Relaxed point defects in Fe4C13O12S4 (P-1)

Each is one defect in a periodic cell, named by the atoms that it adds and removes. Nearby atoms may have rearranged, and its site needn't be the most stable one. Unless it was free, the lattice is the bulk crystal's, which may come from another functional.

One O vacancy (C52Fe16O47S16), relaxed in r2SCAN+rVV10:
131
Lattice="5.2208 10.0186 0.068 -5.7606 -12.841 11.8455 7.0427 -19.8915 -0.1196" pbc="T T T"
O 10.007 -11.773 -0.048
O 5.803 -7.993 -0.029
O 2.236 1.892 0.046
O 4.52 -13.281 0.369
C 6.185 -17.061 0.527
O 6.705 -10.8 0.542
O 0.906 -3.238 0.455
C 2.726 -7.173 0.561
O 3.256 -0.828 0.586
C 6.277 -2.522 0.829
C 9.771 -12.377 0.897
S 7.572 -14.271 1.514
C 6.859 -11.45 1.47
S 4.063 -4.349 1.523
C 3.402 -1.495 1.504
O 3.871 -10.459 1.589
O 0.322 -0.467 1.583
C 6.941 -19.327 1.732
C 3.451 -9.419 1.825
O 8.026 -5.364 2
O 4.472 4.608 2.126
C 4.627 -18.37 2.249
Fe 6.285 -17.746 2.156
Fe 2.798 -7.824 2.204
C 7.193 -4.597 2.167
C 1.136 -8.437 2.294
Fe 5.923 -3.364 2.336
C 3.64 5.376 2.298
Fe 9.417 -13.282 2.369
O 8.781 -8.759 2.374
O 5.286 1.184 2.422
S 8.279 -16.965 2.906
Fe 7.112 -12.513 2.861
Fe 3.634 -2.582 2.877
C 7.492 -15.317 3.01
S 4.787 -7.033 2.959
C 4 -5.382 3.028
C 1.477 -12.1 3.205
C 4.998 -22.073 3.289
C 5.421 -12.792 3.311
C 1.934 -2.843 3.3
S 5.842 -15.965 3.469
S 2.345 -6.02 3.48
O 4.327 -12.935 3.616
O 0.829 -2.962 3.572
O 1.91 -11.213 3.787
O 5.458 -21.233 3.918
C 7.395 -11.153 3.955
C 3.916 -1.264 4.023
S 8.205 -14.053 4.127
S 4.741 -4.121 4.125
Fe 6.9 -17.635 4.565
O 7.559 -10.258 4.646
Fe 3.382 -7.669 4.617
C 7.73 -19.175 4.813
O 2.561 -16.391 4.753
O 4.09 -0.419 4.772
C 4.18 -9.227 4.867
O -1.362 -6.479 4.87
O 4.676 -10.246 5.022
O 1.204 -0.291 5.101
C 5.406 -18.301 5.225
C 1.866 -8.288 5.271
O 4.436 -18.743 5.639
C 2.877 -15.887 5.733
O 0.872 -8.688 5.673
C -1.006 -5.964 5.829
C 7.493 -16.78 5.998
C 3.98 -6.813 6.047
O 2.077 -4.045 6.19
O 2.187 -12.577 6.323
C 2.708 -13.542 6.648
C 1.093 -4.463 6.599
O 5.247 -22.475 6.732
O 2.294 -22.171 6.869
O 7.85 -16.257 6.953
O -0.924 -12.416 7.033
O 4.334 -6.291 7.004
C -1.254 -3.578 7.014
Fe 3.403 -15.062 7.212
Fe -0.41 -5.112 7.261
S 1.727 -18.574 7.603
C 2.511 -21.386 7.673
S -1.722 -8.682 7.704
C -0.834 -11.556 7.78
O 4.445 -11.3 7.777
O 1.065 -1.53 7.91
C 4.841 -14.276 8.084
O 5.662 -19.841 8.229
O 2.167 -9.762 8.242
S 4.205 -16.853 8.331
C 4.919 -10.496 8.44
S 0.652 -6.764 8.375
C 4.543 -19.899 8.467
C 1.07 -9.923 8.523
C 1.516 -0.686 8.54
C 2.501 -17.349 8.707
S 1.863 -15.622 8.731
C 5.731 -13.689 8.834
C -0.997 -7.426 8.824
Fe 2.828 -20.109 8.856
Fe -0.618 -10.233 8.939
S -1.79 -5.779 8.927
O 1.381 -23.236 9.399
Fe 0.525 -19.324 9.375
O -2.314 -13.935 9.388
C 2.855 -28.13 9.527
Fe -2.918 -9.469 9.461
C 1.847 -4.337 9.548
C -0.718 -18.076 9.596
Fe 3.818 -15.017 9.585
O 2.021 -27.363 9.692
Fe 0.197 -4.977 9.669
O -1.528 -17.289 9.788
C -0.462 -3.395 10.092
O 6.163 -22.254 10.243
C 3.081 -21.185 10.24
S 2.364 -18.355 10.22
C 3.328 -13.45 10.225
C -0.361 -11.333 10.299
S -1.069 -8.488 10.313
O 2.954 -12.425 10.578
C 0.219 -20.239 10.854
C -3.281 -10.36 10.939
O 3.262 -21.818 11.174
C 3.901 -15.71 11.208
O -0.184 -12.011 11.204
C 0.293 -5.656 11.299
O 5.558 -19.482 11.371
O 2.12 -9.616 11.395
O 0.754 -14.81 11.7
